Relaxed crystal structures

CuMg2InSe4 (Cm), relaxed in HSE06:
{"group": "Cm", "cell": {"a": 15.366, "b": 4.19, "c": 7.24, "beta": 118.12}, "sites": [["Cu", "2a", 0, 0, 0], ["Mg", "2a", 0.2459, 0, 0.5866], ["Mg", "2a", 0.7426, 0, 0.1011], ["In", "2a", 0.4902, 0, 0.5208], ["Se", "2a", 0.1814, 0, 0.1957], ["Se", "2a", 0.4354, 0, 0.8046], ["Se", "2a", 0.6837, 0, 0.7012], ["Se", "2a", 0.9363, 0, 0.269]]}

CuMg2InSe4 (Pmn21), relaxed in HSE06:
{"group": "Pmn2_1", "cell": {"a": 8.362, "b": 7.215, "c": 6.816}, "sites": [["Mg", "4b", 0.2502, 0.3309, 0], ["Cu", "2a", 0, 0.8349, 0.0015], ["In", "2a", 0, 0.1669, 0.5001], ["Se", "2a", 0, 0.8318, 0.3628], ["Se", "2a", 0, 0.1576, 0.8818], ["Se", "4b", 0.2594, 0.3301, 0.3794]]}

CuMg2GaS4 (I-42m), relaxed in HSEsol:
{"group": "I-42m", "cell": {"a": 5.467, "c": 10.86}, "sites": [["Cu", "2a", 0, 0, 0], ["Mg", "4d", 0, 0.5, 0.25], ["Ga", "2b", 0, 0, 0.5], ["S", "8i", 0.2454, 0.2454, 0.384]]}

CsCuMgS2 (Cmme), relaxed in HSE06:
{"group": "Cmme", "cell": {"a": 6.329, "b": 14.303, "c": 5.866}, "sites": [["Cs", "4g", 0, 0.25, 0.2331], ["Cu", "4c", 0, 0, 0], ["Mg", "4b", 0.25, 0, 0.5], ["S", "8m", 0, 0.0981, 0.7182]]}

CsCuMgS2 (I-4m2), relaxed in HSE06:
{"group": "I-4m2", "cell": {"a": 4.098, "c": 14.311}, "sites": [["Cs", "2a", 0, 0, 0], ["Cu", "2c", 0, 0.5, 0.25], ["Mg", "2d", 0, 0.5, 0.75], ["S", "4e", 0, 0, 0.3436]]}

Cu2MgSiS4 (I-42m), relaxed in HSE06:
{"group": "I-42m", "cell": {"a": 5.407, "c": 10.351}, "sites": [["Mg", "2a", 0, 0, 0], ["Si", "2b", 0, 0, 0.5], ["Cu", "4d", 0, 0.5, 0.25], ["S", "8i", 0.276, 0.276, 0.1237]]}
